Relaxed point defects in GaNaO2 (Pna21)

Each is one defect in a periodic cell, named by the atoms that it adds and removes. Nearby atoms may have rearranged, and its site needn't be the most stable one. Unless it was free, the lattice is the bulk crystal's, which may come from another functional.

One O vacancy (Ga16Na16O31, charge +2), loosely relaxed in r2SCAN:
63
Lattice="-5.515 -7.1891 5.2845 5.515 -7.1891 5.2845 -5.515 7.1891 5.2845" pbc="T T T"
O 0.596 -2.357 2.244
O -2.171 -1.073 2.296
Ga -0.539 -1.23 3.005
O -2.963 -2.893 4.467
O -3.334 -5.99 4.665
O -0.211 -0.615 4.661
O -0.608 -4.724 4.83
O -3.398 1.166 4.804
O 2.142 -6.05 4.89
Ga -2.4 -4.478 5.234
Na -5.162 -2.718 5.219
Na -5.085 4.459 5.218
Ga 0.328 -6.269 5.265
Ga 3.125 -4.531 5.251
Na 0.435 -2.787 5.325
Na -2.511 -0.841 5.269
Ga -5.184 0.9 5.25
Ga -2.459 2.664 5.303
O 0.116 -6.509 7.094
O -2.607 -4.286 7.073
O 3.102 -4.276 7.092
O -5.326 0.632 7.078
O -2.713 2.923 7.123
O 0.621 -9.571 7.407
O -7.643 -1.213 7.45
O -2.167 -8.373 7.489
O 0.656 -2.499 7.519
O -4.906 -2.442 7.501
O -2.131 -1.203 7.472
Na 2.259 -6.254 7.812
Na -0.409 -4.461 7.829
Na -5.783 2.689 7.838
Ga 2.351 -9.862 7.931
Ga -0.367 -8.086 7.896
Ga -3.125 -2.717 7.902
Ga -0.369 -1.054 7.942
Ga -5.871 -0.916 7.909
Na -3.182 0.83 7.89
Ga -3.116 -9.875 7.961
Na -2.797 -6.287 8.029
Na -5.881 -4.391 7.994
O -0.232 -7.846 9.723
O -8.43 -2.965 9.743
O -2.986 -2.949 9.735
O -5.771 -0.615 9.73
O -3 -10.154 9.776
O -0.222 -0.677 9.779
O -0.618 -11.922 9.95
O -0.621 -4.76 10.092
O -3.36 -6.023 10.291
O -6.125 -4.784 10.334
Na -5.15 -2.657 10.426
Na -2.355 -8.118 10.496
Na -7.928 -0.864 10.465
Na -2.371 -0.889 10.528
Ga -2.372 -4.449 10.589
Ga -5.116 -6.249 10.8
O -2.428 -4.136 12.409
O -5.22 -6.512 12.716
Na -6.036 -4.287 12.898
Na -2.808 -6.285 12.97
Ga -3.049 -9.924 13.197
Ga -5.1 -6.172 14.894

One O vacancy (Ga16Na16O31, charge +1, atomic moments summing to 0.5 μB), loosely relaxed in r2SCAN:
63
Lattice="-5.515 -7.1891 5.2845 5.515 -7.1891 5.2845 -5.515 7.1891 5.2845" pbc="T T T"
O 0.577 -2.339 2.317
O -2.127 -1.074 2.366
Ga -0.336 -0.796 2.797
O -3.037 -2.959 4.503
O -3.351 -6.043 4.69
O -0.193 -0.594 4.677
O -0.635 -4.761 4.848
O -3.385 1.158 4.847
O 2.138 -6.06 4.857
Na -2.429 -0.879 5.143
Ga 3.12 -4.543 5.248
Na -5.19 -2.727 5.231
Na 0.366 -2.746 5.17
Ga 0.333 -6.285 5.273
Ga -2.428 -4.519 5.258
Ga -5.177 0.903 5.278
Ga -2.451 2.677 5.309
Na -5.107 4.476 5.289
O 0.17 -6.519 7.107
O -2.625 -4.322 7.1
O 3.103 -4.287 7.089
O -5.345 0.636 7.108
O -2.696 2.94 7.128
O 0.669 -9.553 7.437
O 0.645 -2.509 7.43
O -2.138 -1.225 7.401
O -2.14 -8.381 7.498
O -4.923 -2.464 7.526
O -7.656 -1.218 7.458
Na 2.305 -6.273 7.847
Na -0.423 -4.48 7.827
Na -3.163 0.823 7.845
Ga -0.346 -8.085 7.917
Ga -3.126 -2.723 7.891
Ga -0.375 -1.062 7.883
Ga -5.883 -0.93 7.922
Na -5.81 2.735 7.863
Ga -3.147 -9.861 7.967
Ga 2.426 -9.831 7.965
Na -3.01 -6.344 7.982
Na -5.857 -4.49 7.973
O -0.239 -7.837 9.75
O -8.482 -2.978 9.724
O -2.948 -2.93 9.727
O -0.252 -0.721 9.73
O -5.777 -0.636 9.747
O -2.985 -10.158 9.785
O -0.625 -11.945 9.945
O -0.598 -4.748 10.115
O -3.353 -6.001 10.303
O -6.115 -4.742 10.361
Na -2.384 -8.107 10.491
Na -5.1 -2.656 10.454
Na -7.928 -0.898 10.481
Ga -2.361 -4.441 10.592
Na -2.356 -0.887 10.602
Ga -5.124 -6.245 10.79
O -2.44 -4.141 12.413
O -5.224 -6.507 12.718
Na -6.006 -4.265 12.912
Na -2.833 -6.281 12.972
Ga -3.076 -9.939 13.17
Ga -5.122 -6.214 14.922

One Ga vacancy (Ga15Na16O32, charge -3), loosely relaxed in r2SCAN:
63
Lattice="-5.515 -7.1891 5.2845 5.515 -7.1891 5.2845 -5.515 7.1891 5.2845" pbc="T T T"
O -2.124 -1.229 2.114
O 0.583 -2.448 2.166
Ga -0.389 -0.975 2.789
O -2.9 -2.926 4.431
O -0.389 -0.905 4.654
O -3.375 1.14 4.848
O 2.158 -6.015 4.861
O -0.47 -4.714 4.853
O -3.026 -6.053 5.05
Na -5.038 -2.68 5.176
Na -5.205 4.524 5.169
Ga 0.371 -6.292 5.296
Ga -2.299 -4.474 5.291
Ga 3.121 -4.436 5.254
Na 0.4 -2.782 5.258
Na -2.451 -0.903 5.332
Ga -5.165 0.905 5.289
Ga -2.375 2.672 5.264
O 0.271 -6.576 7.139
O 2.87 -4.244 7.111
O -2.413 -4.097 7.135
O -5.287 0.631 7.124
O -2.539 2.936 7.107
O -2.143 -8.389 7.445
Na -3.232 -6.274 7.407
Na -5.861 -4.478 7.364
O 0.588 -2.47 7.406
O 0.599 -9.644 7.519
O -4.865 -2.381 7.507
O -7.688 -1.169 7.54
O -2.176 -1.075 7.561
Na 2.494 -6.337 7.818
Ga -0.299 -0.846 7.83
Na -5.945 2.69 7.846
Ga -3.142 -9.884 7.903
Ga 2.406 -9.91 7.884
Ga -0.378 -8.116 7.921
Na -0.322 -4.496 7.865
Na -3.139 0.915 7.889
O -5.334 -6.453 8.016
Ga -3.071 -2.625 7.996
Ga -5.899 -0.909 7.958
O 0.046 -0.688 9.573
O -3.088 -10.083 9.728
O -0.25 -7.83 9.762
O -8.581 -3.005 9.761
O -2.932 -2.905 9.83
O -5.741 -0.663 9.785
O -3.343 -6.035 9.985
O -6.139 -4.689 10.059
O -0.655 -11.681 10.203
Ga -5.214 -6.338 10.155
O -0.616 -4.761 10.178
Na -8.07 -0.929 10.434
Na -2.007 -0.68 10.409
Na -2.454 -8.043 10.514
Na -5.115 -2.727 10.495
Ga -2.447 -4.55 10.553
O -5.321 -6.542 12.113
O -2.596 -4.325 12.402
Ga -3.181 -9.886 13.219
Na -5.874 -4.617 13.253
Na -3.451 -6.362 13.461

One Ga vacancy (Ga15Na16O32, charge -2, atomic moments summing to 0.8 μB), loosely relaxed in r2SCAN:
63
Lattice="-5.515 -7.1891 5.2845 5.515 -7.1891 5.2845 -5.515 7.1891 5.2845" pbc="T T T"
O -2.119 -1.224 2.133
O 0.586 -2.438 2.19
Ga -0.398 -0.99 2.841
O -2.948 -2.942 4.44
O -0.375 -0.906 4.712
O 2.137 -6.023 4.848
O -0.534 -4.741 4.855
O -3.371 1.144 4.857
O -3.084 -6.09 4.992
Na -5.105 -2.72 5.149
Ga 3.121 -4.469 5.243
Na -5.188 4.513 5.21
Ga 0.356 -6.303 5.294
Ga -2.353 -4.484 5.283
Na 0.407 -2.816 5.3
Na -2.479 -0.912 5.323
Ga -5.164 0.907 5.289
Ga -2.38 2.679 5.269
O 0.258 -6.567 7.136
O 2.865 -4.239 7.094
O -2.437 -4.117 7.12
O -5.297 0.635 7.123
O -2.545 2.948 7.109
Na -5.871 -4.485 7.413
O 0.598 -9.63 7.515
O -2.148 -8.38 7.458
Na -3.224 -6.289 7.477
O -4.856 -2.382 7.482
O 0.573 -2.441 7.501
O -7.685 -1.175 7.526
O -2.153 -1.064 7.588
Ga -0.301 -0.801 7.72
Na 2.481 -6.335 7.83
Na -5.934 2.697 7.841
Ga -3.137 -9.879 7.92
Ga 2.398 -9.9 7.888
Ga -0.38 -8.106 7.927
Na -0.344 -4.502 7.892
Ga -5.89 -0.912 7.944
Na -3.162 0.93 7.871
O -5.341 -6.468 8.042
Ga -3.072 -2.63 7.98
O 0.094 -0.668 9.533
O -3.065 -10.096 9.748
O -0.25 -7.829 9.766
O -8.589 -2.992 9.765
O -2.893 -2.883 9.813
O -5.746 -0.673 9.776
O -3.335 -6.017 9.991
Ga -5.207 -6.316 10.143
O -6.141 -4.677 10.07
O -0.652 -11.817 10.172
O -0.602 -4.746 10.188
Na -7.986 -0.949 10.45
Na -2.054 -0.699 10.412
Na -2.45 -8.035 10.5
Na -5.092 -2.727 10.494
Ga -2.431 -4.533 10.55
O -5.274 -6.492 12.125
O -2.583 -4.299 12.394
Ga -3.156 -9.889 13.225
Na -5.872 -4.566 13.192
Na -3.325 -6.325 13.328

One interstitial O atom (Ga16Na16O33, charge -2), loosely relaxed in r2SCAN:
65
Lattice="-5.515 -7.1891 5.2845 5.515 -7.1891 5.2845 -5.515 7.1891 5.2845" pbc="T T T"
O 0.621 -2.417 2.146
O -2.165 -1.259 2.211
Ga -0.386 -0.892 2.588
O -3.989 -4.699 4.013
O -0.142 -0.59 4.414
O 2.247 -3.054 4.571
O -2.372 -2.797 4.573
O 2.085 -6.118 4.924
O -0.629 -4.918 4.869
O -3.333 1.173 4.914
Ga -4.943 -6.09 5.236
Ga -2.484 -4.634 5.229
Na -4.911 -2.848 5.165
Na 0.015 -2.728 5.214
Na -5.193 4.571 5.15
Ga 0.294 -6.418 5.33
Na -2.26 -0.753 5.253
Ga -5.123 0.897 5.341
Ga -2.376 2.709 5.309
Ga 2.951 -4.548 5.407
O -3.098 -6.421 5.56
O -5.434 -6.501 7.085
O -2.502 -4.186 7.104
O 0.211 -6.661 7.175
O 2.75 -4.289 7.239
O -5.301 0.65 7.177
O -2.494 2.952 7.156
O -4.865 -2.423 7.465
O 0.54 -2.382 7.531
O -7.674 -1.199 7.472
O -2.156 -1.065 7.524
O 0.694 -9.669 7.603
Na -5.996 -4.436 7.703
O -2.105 -8.459 7.801
Na -3.149 -6.33 7.76
Na -0.34 -4.524 7.753
Na 2.387 -6.415 7.885
Ga -3.059 -2.651 7.894
Ga -5.88 -0.948 7.929
Ga -0.354 -0.802 7.908
Na -3.154 0.914 7.933
Na -5.856 2.732 7.937
Ga -3.177 -9.94 8.035
Ga 2.476 -10.064 8.121
Ga -0.292 -8.188 8.065
O -2.845 -2.889 9.732
O -0.129 -0.457 9.695
O -8.551 -2.954 9.799
O -5.718 -0.801 9.777
O -0.126 -7.901 9.891
O -3.314 -5.968 10.077
O -0.524 -4.788 10.061
O -6.117 -4.694 10.071
O -0.786 -11.886 10.387
Na -2.428 -8.134 10.41
Ga -5.111 -6.214 10.476
Ga -2.302 -4.473 10.514
Na -2.241 -0.825 10.537
Na -4.948 -2.77 10.59
Na -7.742 -1.143 10.76
O -5.299 -6.494 12.292
O -2.368 -4.237 12.324
Na -3.142 -6.246 13.17
Ga -3.196 -9.851 13.253
Na -5.84 -4.509 13.341

One interstitial Ga atom (Ga17Na16O32, charge +3), loosely relaxed in r2SCAN:
65
Lattice="-5.515 -7.1891 5.2845 5.515 -7.1891 5.2845 -5.515 7.1891 5.2845" pbc="T T T"
O -2.168 -1.139 2.354
O 0.665 -2.467 2.49
Ga -0.386 -0.99 2.834
O -2.688 -2.885 4.617
O -3.59 1.391 4.641
Na -2.976 -0.641 4.729
O 2.185 -6.004 4.757
Na 0.899 -2.951 4.803
O -0.492 -0.913 4.796
O -0.554 -4.708 4.865
O -3.375 -6.103 4.968
Ga -2.503 2.768 5.142
Ga 0.405 -6.302 5.231
Ga -2.36 -4.655 5.246
Ga 3.214 -4.542 5.236
Na -5.26 -2.726 5.157
Ga -5.275 0.982 5.272
Na -5.196 4.417 5.408
Ga -5.155 -6.411 5.478
Ga -1.307 -2.326 6.037
O 0.267 -6.561 7.049
O 2.811 -4.178 7.005
O -2.185 -3.885 6.996
O -2.551 3.001 6.969
O -5.284 0.622 7.083
O 0.392 -2.321 7.206
O -5.26 -6.648 7.322
O -2.088 -8.288 7.397
O -4.959 -2.462 7.439
O -2.14 -1.213 7.356
O -7.727 -1.124 7.452
O 0.639 -9.661 7.64
Na 2.38 -6.231 7.72
Na -3.134 0.94 7.742
Ga -2.972 -9.831 7.84
Na -6.014 -4.498 7.79
Na -5.895 2.655 7.819
Ga -0.314 -8.078 7.908
Na -3.071 -6.304 7.924
Ga -5.917 -0.91 7.885
Ga 2.428 -9.892 7.977
Na -0.14 -4.542 7.976
Ga -3.252 -2.675 8.026
Ga -0.379 -0.789 8.078
O -2.506 -10.137 9.616
O -8.68 -2.876 9.627
O -0.13 -7.808 9.732
O -5.715 -0.654 9.708
O -3.12 -2.965 9.813
O -0.286 -0.73 9.885
O -6.255 -4.875 10.033
O -3.533 -6.08 10.211
O -0.794 -4.738 10.162
O -0.501 -12.052 10.323
Na -7.858 -0.923 10.418
Na -2.293 -8.025 10.465
Ga -2.56 -4.539 10.638
Na -5.278 -2.768 10.579
Na -2.485 -0.907 10.615
Ga -5.321 -6.335 10.668
O -5.409 -6.456 12.515
O -2.558 -4.261 12.486
Ga -3.218 -9.812 13.087
Na -3.209 -6.311 13.143
Na -5.995 -4.431 13.27

One interstitial Ga atom (Ga17Na16O32, charge +1), loosely relaxed in r2SCAN:
65
Lattice="-5.515 -7.1891 5.2845 5.515 -7.1891 5.2845 -5.515 7.1891 5.2845" pbc="T T T"
O 0.684 -2.426 2.166
O -2.031 -1.131 2.242
Ga -0.243 -0.911 2.697
O -2.912 -2.935 4.489
O -0.109 -0.7 4.537
O 2.163 -6.082 4.749
O -3.34 1.08 4.836
O -3.315 -6.032 4.881
O -0.556 -4.787 4.851
Ga 0.386 -6.334 5.242
Ga 3.055 -4.544 5.21
Na -5.063 -2.708 5.2
Na -2.285 -0.895 5.194
Ga -5.139 0.845 5.24
Ga -2.358 2.601 5.227
Na -5.101 4.46 5.18
Ga -5.102 -6.277 5.341
Ga -2.335 -4.489 5.275
Na 0.445 -2.764 5.255
O 2.687 -4.285 7.012
O 0.285 -6.622 7.067
O -2.514 -4.146 7.093
O -5.314 0.561 7.065
O -2.451 2.847 7.063
O -1.977 -8.59 7.234
O -5.092 -6.515 7.214
O 0.742 -9.684 7.5
Na -6.252 -4.441 7.545
O -4.882 -2.534 7.537
O -7.667 -1.243 7.507
O -2.119 -1.056 7.509
Ga -2.737 -6.662 7.576
O 0.536 -2.401 7.552
Ga -3.061 -9.981 7.834
Na -0.341 -4.54 7.821
Na -3.175 0.868 7.779
Ga 2.533 -9.865 7.944
Ga -0.249 -8.179 7.88
Na 2.367 -6.36 7.853
Ga -3.035 -2.569 7.899
Ga -5.861 -0.983 7.901
Na -5.763 2.673 7.851
Ga -0.34 -0.847 8.003
Na -4.218 -4.741 8.619
O -2.921 -10.159 9.667
O -0.236 -7.886 9.705
O -8.475 -3.046 9.712
O -2.988 -3.021 9.726
O -5.702 -0.695 9.719
O -0.205 -0.626 9.841
O -6.087 -4.855 9.988
O -0.528 -4.776 10.126
O -0.604 -11.941 10.327
O -3.343 -5.99 10.297
Na -7.874 -0.96 10.255
Na -2.38 -8.087 10.487
Na -5.177 -2.728 10.542
Na -2.384 -0.92 10.515
Ga -2.277 -4.494 10.631
Ga -5.138 -6.332 10.67
O -2.367 -4.217 12.446
O -5.254 -6.489 12.497
Na -3.039 -6.291 13.1
Ga -3.199 -9.91 13.192
Na -5.855 -4.463 13.266

One interstitial Ga atom (Ga17Na16O32, charge +2, atomic moments summing to 0.7 μB), loosely relaxed in r2SCAN:
65
Lattice="-5.515 -7.1891 5.2845 5.515 -7.1891 5.2845 -5.515 7.1891 5.2845" pbc="T T T"
O 0.679 -2.427 2.166
O -2.039 -1.105 2.27
Ga -0.256 -0.952 2.746
O -3.005 -2.964 4.492
O -0.104 -0.718 4.569
O 2.166 -6.063 4.675
O -0.557 -4.768 4.789
O -3.326 1.075 4.899
O -3.238 -6.137 5.144
Ga 0.399 -6.313 5.193
Ga 3.064 -4.548 5.176
Na -5.144 -2.669 5.189
Na -2.305 -0.923 5.192
Ga -2.336 2.6 5.234
Na -5.086 4.445 5.173
Ga -5.125 -6.313 5.309
Ga -2.302 -4.458 5.253
Na 0.514 -2.782 5.274
Ga -5.135 0.857 5.275
O 0.258 -6.553 7.026
O 2.694 -4.306 6.976
O -2.52 -4.255 7.101
O -5.303 0.548 7.091
O -2.388 2.947 7.056
O -4.932 -6.589 7.223
Ga -2.94 -6.584 7.219
O -2.121 -8.352 7.26
O 0.671 -9.604 7.5
Na -6.245 -4.439 7.511
O -4.866 -2.577 7.54
O -7.635 -1.271 7.504
O -2.112 -1.116 7.491
O 0.548 -2.421 7.559
Na -3.122 0.88 7.708
Ga -3.065 -9.925 7.838
Na -5.781 2.687 7.798
Ga 2.47 -9.827 7.947
Ga -0.294 -8.076 7.866
Na 2.322 -6.345 7.904
Na -0.341 -4.528 7.879
Ga -3.026 -2.624 7.901
Ga -5.827 -1.011 7.907
Ga -0.346 -0.881 8.001
Na -4.254 -4.75 8.69
O -2.836 -10.126 9.653
O -0.252 -7.828 9.684
O -8.468 -3.08 9.687
O -2.972 -3.045 9.726
O -5.68 -0.705 9.726
O -0.211 -0.657 9.849
O -6.073 -4.882 10.004
O -0.529 -4.765 10.191
Na -7.819 -1.047 10.191
O -3.333 -6.012 10.342
O -0.577 -11.969 10.356
Na -2.366 -8.058 10.484
Na -2.408 -0.919 10.501
Na -5.151 -2.737 10.551
Ga -5.128 -6.35 10.715
Ga -2.286 -4.505 10.668
O -5.257 -6.497 12.548
O -2.434 -4.192 12.48
Na -2.997 -6.325 13.072
Ga -3.181 -9.934 13.169
Na -5.831 -4.441 13.267

O in place of one Na atom (Ga16Na15O33, charge +1), loosely relaxed in r2SCAN:
64
Lattice="-5.515 -7.1891 5.2845 5.515 -7.1891 5.2845 -5.515 7.1891 5.2845" pbc="T T T"
O -2.051 -1.067 2.152
O 0.585 -2.655 2.324
Ga -0.31 -1.115 2.752
O -3.017 -2.839 4.411
O -0.177 -0.69 4.512
O -3.267 -5.928 4.581
O 2.167 -5.958 4.812
O -0.603 -4.682 4.857
O -3.403 1.158 4.899
Ga -4.937 -6.315 5.124
Ga 0.366 -6.209 5.241
Ga -2.408 -4.402 5.223
Na -5.175 -2.627 5.201
Ga -2.366 2.66 5.237
Na -5.134 4.449 5.235
Na 0.493 -2.758 5.265
Na -2.352 -0.859 5.285
Ga -5.218 0.961 5.277
Ga 3.193 -4.532 5.357
O -2.672 -4.179 7.017
O -4.573 -7.087 7.053
O 0.23 -6.454 7.081
O -5.348 0.671 7.1
O -2.35 2.961 7.087
O 3.051 -4.243 7.168
O -2.405 -8.306 7.316
O 0.535 -9.49 7.465
O 0.612 -2.452 7.525
O -4.947 -2.373 7.461
O -7.705 -1.151 7.566
O -2.159 -1.139 7.565
Na -5.661 -4.516 7.725
O -3.302 -7.169 7.785
Na -0.575 -4.47 7.831
Na -3.146 0.906 7.786
Ga 2.369 -9.746 7.874
Ga -0.359 -7.945 7.901
Na 2.362 -6.264 7.899
Ga -3.166 -2.659 7.893
Ga -5.9 -0.876 7.928
Ga -0.359 -0.932 7.944
Na -6.064 2.639 7.865
Ga -3.152 -10.059 7.962
O -0.35 -7.753 9.711
O -3.057 -2.939 9.719
O -2.774 -10.147 9.752
O -8.492 -2.952 9.803
O -0.172 -0.659 9.8
O -5.706 -0.595 9.757
O -6.131 -4.836 9.995
O -0.65 -4.706 10.135
Na -7.903 -0.802 10.234
O -0.484 -12.027 10.427
O -3.361 -6.041 10.402
Na -5.206 -2.729 10.438
Na -2.401 -0.858 10.39
Na -2.431 -8.043 10.529
Ga -2.447 -4.459 10.537
Ga -5.16 -6.285 10.603
O -5.389 -6.53 12.439
O -2.603 -4.1 12.363
Na -3.133 -6.257 12.884
Na -5.772 -4.444 13.236
Ga -3.111 -9.9 13.252

O in place of one Na atom (Ga16Na15O33, charge -1), loosely relaxed in r2SCAN:
64
Lattice="-5.515 -7.1891 5.2845 5.515 -7.1891 5.2845 -5.515 7.1891 5.2845" pbc="T T T"
O 0.615 -2.454 2.161
O -2.16 -1.231 2.329
Ga -0.338 -0.942 2.654
O -3.052 -3.083 4.494
O -0.213 -0.712 4.495
O -3.486 -6.147 4.585
O -0.658 -4.879 4.794
O -3.377 1.156 4.839
O 2.139 -6.067 4.904
Ga -2.474 -4.709 5.154
Na -2.409 -0.966 5.221
Na -5.108 4.439 5.151
Ga -5.204 -6.334 5.258
Ga 0.346 -6.349 5.295
Ga 3.103 -4.531 5.32
Na -5.164 -2.76 5.255
Na 0.244 -2.814 5.313
Ga -5.157 0.881 5.302
Ga -2.391 2.669 5.266
O -2.76 -4.891 7.016
O -2.028 -3.535 7.048
O -5.51 -6.58 7.051
O 0.319 -6.631 7.122
O 3.03 -4.252 7.15
O -5.283 0.633 7.137
O -2.532 2.925 7.099
O -7.645 -1.214 7.362
O 0.6 -9.669 7.501
O -4.894 -2.421 7.528
O -2.114 -8.452 7.56
O 0.615 -2.448 7.568
O -2.194 -0.963 7.577
Na -5.888 2.71 7.82
Ga -3.132 -9.923 7.939
Ga -0.351 -8.133 7.95
Na 2.487 -6.334 7.853
Na -0.385 -4.651 7.909
Na -5.713 -4.541 7.854
Ga -5.916 -0.911 7.922
Na -3.168 0.967 7.914
Ga 2.375 -9.939 7.96
Ga -0.373 -0.915 7.956
Ga -3.137 -2.465 8.057
O -3.098 -10.223 9.775
O -0.184 -7.874 9.786
O -8.434 -2.931 9.763
O -3.031 -2.938 9.83
O -5.797 -0.691 9.76
O -0.289 -0.717 9.787
O -0.64 -11.969 10.114
O -6.125 -4.808 10.116
O -0.612 -4.779 10.174
Na -2.434 -8.084 10.266
O -3.365 -6.06 10.336
Na -5.218 -2.744 10.521
Ga -5.165 -6.332 10.57
Ga -2.415 -4.521 10.575
Na -2.369 -0.889 10.635
Na -7.964 -0.839 10.64
O -5.343 -6.569 12.402
O -2.5 -4.251 12.413
Na -3.142 -6.372 12.907
Na -5.885 -4.517 13.137
Ga -3.093 -9.881 13.208

O in place of one Na atom (Ga16Na15O33, charge -3), loosely relaxed in r2SCAN:
64
Lattice="-5.515 -7.1891 5.2845 5.515 -7.1891 5.2845 -5.515 7.1891 5.2845" pbc="T T T"
O 0.701 -2.359 2.173
O -2.05 -1.289 2.572
Na -2.739 0.888 2.638
Ga -0.27 -0.898 2.728
O -0.094 -0.608 4.56
O 2.042 -5.889 4.7
O -2.911 -3.153 4.702
O -3.52 -6.055 4.769
O -0.565 -4.693 4.819
O -3.427 1.17 4.791
Na -5.161 -2.649 4.98
Na -2.368 -0.955 5.108
Ga -5.249 0.979 5.172
Na -5.184 4.57 5.196
Ga -5.264 -6.261 5.301
Ga 3.029 -4.478 5.281
Na 0.318 -2.713 5.279
Ga -2.487 2.695 5.301
Ga 0.257 -6.318 5.412
Ga -2.314 -4.821 5.576
O -1.26 -6.394 6.654
O 1.134 -7.212 6.836
O -5.449 0.68 6.983
O -5.625 -6.509 7.104
O 2.953 -4.185 7.126
O -2.76 2.736 7.126
O -1.779 -9.006 7.158
O -2.739 -4.226 7.294
O -4.986 -2.323 7.324
O -2.217 -1.152 7.412
O 0.508 -2.419 7.581
Ga -0.325 -7.964 7.7
O 0.672 -9.761 7.82
Na -0.577 -4.589 7.838
Na -5.738 -4.405 7.81
Ga -5.992 -0.865 7.841
Na -3.339 0.745 7.846
Ga -3.072 -9.989 7.911
Ga -3.241 -2.62 7.924
Na -5.803 2.739 7.887
Ga -0.477 -0.876 7.972
Ga 2.447 -10 8.175
O -0.385 -7.668 9.564
O -5.748 -0.63 9.624
O -3.019 -10.07 9.763
O -8.548 -2.925 9.77
O -3.135 -2.828 9.796
O -0.448 -0.614 9.802
O -0.637 -4.624 10.086
O -0.688 -11.9 10.168
O -6.193 -4.72 10.163
Na -2.476 -7.958 10.372
O -3.39 -5.922 10.4
Ga -2.432 -4.364 10.565
Na -7.874 -0.752 10.6
Ga -5.175 -6.202 10.65
Na -5.265 -2.575 10.769
Na -2.639 -0.792 10.821
O -2.385 -4.168 12.408
O -5.394 -6.5 12.477
O -2.278 -8.32 12.707
Na -3.161 -6.2 13.066
Ga -3.19 -9.847 13.224
Na -6.063 -4.441 13.18

O in place of one Na atom (Ga16Na15O33, charge +2, atomic moments summing to 0.9 μB), loosely relaxed in r2SCAN:
64
Lattice="-5.515 -7.1891 5.2845 5.515 -7.1891 5.2845 -5.515 7.1891 5.2845" pbc="T T T"
O -2.058 -1.092 2.169
O 0.58 -2.654 2.295
Ga -0.314 -1.13 2.749
O -3.01 -2.876 4.416
O -0.166 -0.699 4.509
O -3.278 -5.955 4.615
O 2.166 -5.97 4.793
O -0.596 -4.699 4.847
O -3.392 1.159 4.906
Ga -4.965 -6.32 5.131
Ga 0.376 -6.233 5.235
Ga -2.395 -4.441 5.197
Na -5.184 -2.628 5.188
Ga -2.377 2.675 5.241
Na -5.107 4.46 5.23
Ga 3.172 -4.535 5.349
Na 0.493 -2.763 5.27
Na -2.366 -0.869 5.259
Ga -5.202 0.953 5.282
O -2.569 -4.131 7.016
O -4.587 -7.077 7.051
O 0.23 -6.464 7.072
O -5.341 0.661 7.1
O -2.352 2.981 7.086
O 3.002 -4.257 7.16
O -2.394 -8.275 7.35
O -4.936 -2.391 7.447
O 0.527 -9.496 7.483
O 0.616 -2.445 7.523
O -2.141 -1.15 7.534
O -7.69 -1.161 7.551
O -3.279 -7.059 7.711
Na -5.787 -4.478 7.716
Na -0.477 -4.47 7.841
Na -3.143 0.913 7.772
Ga 2.345 -9.751 7.881
Ga -0.369 -7.941 7.908
Na 2.355 -6.278 7.903
Ga -3.175 -2.636 7.913
Ga -5.891 -0.886 7.925
Ga -0.348 -0.937 7.944
Na -6.039 2.628 7.856
Ga -3.16 -10.042 7.963
O -0.349 -7.751 9.717
O -3.06 -2.932 9.729
O -2.796 -10.148 9.751
O -8.48 -2.943 9.792
O -0.192 -0.658 9.793
O -5.699 -0.614 9.752
O -6.138 -4.825 9.987
O -0.636 -4.707 10.136
Na -7.886 -0.819 10.259
O -0.495 -12.018 10.438
O -3.38 -6.011 10.437
Na -2.405 -0.851 10.412
Na -2.426 -8.064 10.538
Ga -2.406 -4.426 10.541
Na -5.219 -2.724 10.458
Ga -5.216 -6.288 10.591
O -5.376 -6.524 12.43
O -2.623 -4.126 12.372
Na -3.118 -6.282 12.926
Ga -3.109 -9.896 13.244
Na -5.798 -4.434 13.255

O in place of one Na atom (Ga16Na15O33, charge -2, atomic moments summing to 0.9 μB), relaxed in r2SCAN:
64
Lattice="-5.515 -7.1891 5.2845 5.515 -7.1891 5.2845 -5.515 7.1891 5.2845" pbc="T T T"
O 0.618 -2.451 2.22
O -2.104 -1.287 2.34
Ga -0.325 -0.937 2.688
O -0.236 -0.626 4.519
O -2.985 -2.979 4.566
O 2.042 -5.912 4.716
O -3.482 -6.001 4.785
O -0.656 -4.745 4.808
O -3.399 1.231 4.823
Na -5.196 -2.682 5.077
Na -2.441 -0.878 5.173
Ga -5.203 0.981 5.235
Na -5.16 4.546 5.221
Ga -5.233 -6.269 5.324
Ga 0.289 -6.317 5.335
Ga 3.033 -4.496 5.33
Na 0.287 -2.718 5.256
Ga -2.428 2.747 5.281
Ga -2.429 -4.566 5.363
O 1.125 -7.39 6.767
O -0.791 -6.38 6.951
O -5.559 -6.538 7.115
O -2.653 -4.195 7.149
O -5.376 0.681 7.052
O -2.619 2.855 7.119
O 2.932 -4.231 7.173
O -4.979 -2.36 7.4
O -2.076 -8.595 7.536
O -2.218 -1.148 7.465
O 0.537 -2.422 7.568
O 0.529 -9.814 7.738
Ga -0.314 -8.076 7.839
Na -5.788 -4.443 7.832
Na -3.249 0.84 7.815
Na 2.689 -6.328 7.928
Na -0.553 -4.428 7.903
Ga -3.218 -2.649 7.915
Ga -5.984 -0.871 7.85
Na -5.927 2.723 7.86
Ga -3.132 -9.974 7.979
Ga 2.349 -9.932 8.022
Ga -0.45 -0.892 7.959
O -0.19 -7.747 9.679
O -5.865 -0.611 9.658
O -3.075 -10.132 9.826
O -8.497 -2.857 9.782
O -3.089 -2.892 9.765
O -0.362 -0.617 9.787
O -6.152 -4.713 10.137
O -0.688 -11.925 10.201
Na -2.414 -7.992 10.205
O -0.646 -4.659 10.156
O -3.399 -5.993 10.326
Ga -5.189 -6.245 10.593
Ga -2.459 -4.441 10.568
Na -5.203 -2.587 10.654
Na -2.548 -0.805 10.652
Na -7.904 -0.705 10.731
O -5.392 -6.54 12.423
O -2.531 -4.22 12.409
O -2.233 -8.352 12.626
Na -3.185 -6.295 13.035
Ga -3.16 -9.837 13.218
Na -6.016 -4.553 13.215
